Relaxed structures: P-3m1 PdTe2(0001) on P-31m CaSb2O6(10-11)

5 cells of PdTe2(0001) on 2 of CaSb2O6(10-11), with [1-100] along [11-2-3]; the film is strained by +3.3% and −3.6% in the plane and +0.7% along its normal. The learned potential PET-MAD placed the film on the substrate, for up to three pairs of terminations. DFT then relaxed up to 6 Å on each side of the interface, with the rest of the substrate held and the rest of the film rigid, and the same atoms of each slab alone.

The interface (12 Ca, 72 O, 15 Pd, 24 Sb and 30 Te atoms), relaxed in r2SCAN+rVV10:
153
Lattice="-2.6265 6.7519 0 -7.8793 -6.7519 0 0 0 48" pbc="T T F"
O -6.807 1.977 6.82
O -1.555 1.977 6.82
O -5.898 -0.789 6.96
O -3.272 5.963 6.96
Sb -7.949 -5.869 7.547
Sb -5.322 0.883 7.547
O -6.933 -4.105 7.576
O -4.306 2.647 7.576
Ca -7.725 -1.828 7.951
Ca -2.472 -1.828 7.951
O -8.783 0.292 8.186
O -3.53 0.292 8.186
Sb -7.874 2.077 8.462
Sb -2.621 2.077 8.462
O -4.552 -2.842 8.887
O -1.926 3.91 8.887
O -6.256 1.152 9.251
O -1.004 1.152 9.251
O -6.913 -1.734 10.134
O -4.286 5.018 10.134
O -5.984 -4.457 10.318
O -3.357 2.295 10.318
Sb -5.248 -2.652 10.745
Sb -2.622 4.1 10.745
O -9.544 -0.921 11.033
O -4.291 -0.921 11.033
Ca -7.872 -5.5 11.351
Ca -5.246 1.252 11.351
O -8.847 -3.347 11.612
O -6.22 3.405 11.612
Sb -7.879 -1.621 11.878
Sb -2.626 -1.621 11.878
O -7.185 0.207 12.264
O -1.933 0.207 12.264
O -6.219 -2.534 12.497
O -3.593 4.218 12.497
O -6.913 -5.418 13.5
O -4.287 1.334 13.5
O -8.573 -1.406 13.734
O -3.32 -1.406 13.734
Sb -7.879 0.422 14.12
Sb -2.627 0.422 14.12
O -6.913 2.144 14.389
O -1.66 2.144 14.389
Ca -5.253 -2.443 14.68
Ca -2.626 4.309 14.68
O -6.219 -0.278 14.971
O -0.966 -0.278 14.971
Sb -7.879 -5.308 15.24
Sb -5.253 1.444 15.24
O -7.185 -3.48 15.625
O -4.559 3.272 15.625
O -8.846 0.531 15.859
O -3.593 0.531 15.859
O -9.54 -2.353 16.862
O -4.287 -2.353 16.862
O -5.947 1.659 17.096
O -0.694 1.659 17.096
Sb -7.879 -3.265 17.481
Sb -5.253 3.487 17.481
O -6.913 -1.543 17.75
O -4.287 5.209 17.75
Ca -7.879 0.622 18.041
Ca -2.626 0.622 18.041
O -6.219 -3.965 18.332
O -3.593 2.787 18.332
Sb -5.253 -2.243 18.602
Sb -2.626 4.509 18.602
O -9.812 -0.415 18.987
O -4.559 -0.415 18.987
O -8.846 -3.156 19.221
O -6.219 3.596 19.221
O -6.913 0.712 20.224
O -1.66 0.712 20.224
O -5.947 -2.028 20.457
O -3.32 4.724 20.457
Sb -5.257 -0.198 20.829
Sb -2.624 6.551 20.83
O -6.923 -5.225 21.118
O -4.298 1.528 21.113
Ca -7.849 -3.046 21.466
Ca -5.243 3.701 21.463
O -8.849 -0.895 21.686
O -3.608 -0.892 21.703
Sb -2.631 0.836 21.947
Sb -7.888 0.832 21.963
O -1.926 2.66 22.341
O -7.203 2.653 22.378
O -6.23 -0.108 22.561
O -0.978 -0.106 22.554
O -6.85 -2.928 23.703
O -4.229 3.821 23.681
O -8.57 0.983 23.821
O -3.282 1.011 23.8
Sb -2.557 2.847 24.225
Sb -5.216 -3.947 24.276
O -9.471 -2.157 24.532
O -4.241 -2.232 24.645
Ca -5.234 -0.086 24.619
Ca -0.086 -0.074 24.652
O -6.155 2.06 24.994
O -0.888 2.119 25.01
Sb -7.813 -2.865 25.467
Sb -5.159 3.824 25.467
O -1.887 -1.083 25.907
O -3.491 2.787 25.932
O -6.213 -3.972 25.983
O -6.825 -1.181 26.022
Te -2.145 -0.183 27.928
Te -9.322 -2.827 28.008
Te -5.934 -1.45 27.982
Te -8.945 1.125 28.137
Te -5.467 2.761 28.143
Pd -4.461 0.411 29.307
Pd -0.718 1.746 29.394
Pd -3.962 4.499 29.408
Pd -5.067 -3.653 29.502
Pd -8.076 -0.986 29.516
Te -3.025 2.273 30.691
Te -2.542 6.32 30.721
Te -3.736 -1.733 30.784
Te -7.252 -3.151 30.94
Te -6.675 0.87 30.856
Te -6.343 -5.359 33.235
Te -5.817 -1.307 33.235
Te -2.14 0.043 33.235
Te -5.292 2.744 33.235
Te -1.615 4.094 33.235
Pd -4.951 -3.501 34.614
Pd -8.103 -0.8 34.614
Pd -4.426 0.55 34.614
Pd -0.749 1.9 34.614
Pd -3.901 4.601 34.614
Te -7.235 -2.995 35.991
Te -3.558 -1.645 35.991
Te -10.387 -0.294 35.991
Te -6.71 1.056 35.991
Te -3.033 2.407 35.991
Te -6.356 -5.184 38.443
Te -9.508 -2.483 38.443
Te -5.831 -1.132 38.443
Te -2.154 0.218 38.443
Te -5.306 2.919 38.443
Pd -8.639 -4.672 39.798
Pd -4.962 -3.322 39.798
Pd -8.114 -0.621 39.798
Pd -4.437 0.729 39.798
Pd -3.912 4.781 39.798
Te -7.245 -2.807 41.174
Te -3.568 -1.457 41.174
Te -10.396 -0.106 41.174
Te -6.719 1.244 41.174
Te -3.042 2.595 41.174

The strained slab of P-3m1 PdTe2(0001) alone (15 Pd and 30 Te atoms), relaxed in r2SCAN+rVV10:
45
Lattice="-2.6265 6.7519 0 -7.8793 -6.7519 0 0 0 26.88" pbc="T T F"
Te -5.841 -1.41 6.884
Te -2.165 -0.059 6.883
Te -8.993 1.291 6.884
Te -5.316 2.642 6.884
Te -1.639 3.992 6.884
Pd -0.764 1.808 8.25
Pd -3.916 4.51 8.25
Pd -4.966 -3.593 8.25
Pd -8.118 -0.893 8.25
Pd -4.441 0.458 8.25
Te -7.241 -3.075 9.593
Te -3.563 -1.725 9.593
Te -6.715 0.976 9.593
Te -3.038 2.327 9.593
Te -2.513 6.378 9.594
Te -6.373 -5.264 12.059
Te -5.848 -1.212 12.059
Te -2.171 0.138 12.059
Te -5.323 2.839 12.059
Te -1.646 4.189 12.059
Pd -4.982 -3.406 13.437
Pd -8.134 -0.705 13.437
Pd -4.457 0.645 13.437
Pd -0.78 1.995 13.437
Pd -3.931 4.696 13.437
Te -7.266 -2.9 14.815
Te -3.589 -1.549 14.815
Te -10.418 -0.199 14.815
Te -6.741 1.151 14.815
Te -3.064 2.502 14.815
Te -6.387 -5.089 17.267
Te -9.539 -2.388 17.267
Te -5.862 -1.037 17.267
Te -2.185 0.313 17.267
Te -5.336 3.014 17.267
Pd -8.67 -4.577 18.622
Pd -4.993 -3.227 18.622
Pd -8.145 -0.526 18.622
Pd -4.468 0.825 18.622
Pd -3.942 4.876 18.622
Te -7.275 -2.712 19.998
Te -3.598 -1.361 19.998
Te -10.427 -0.011 19.998
Te -6.75 1.339 19.998
Te -3.073 2.69 19.998
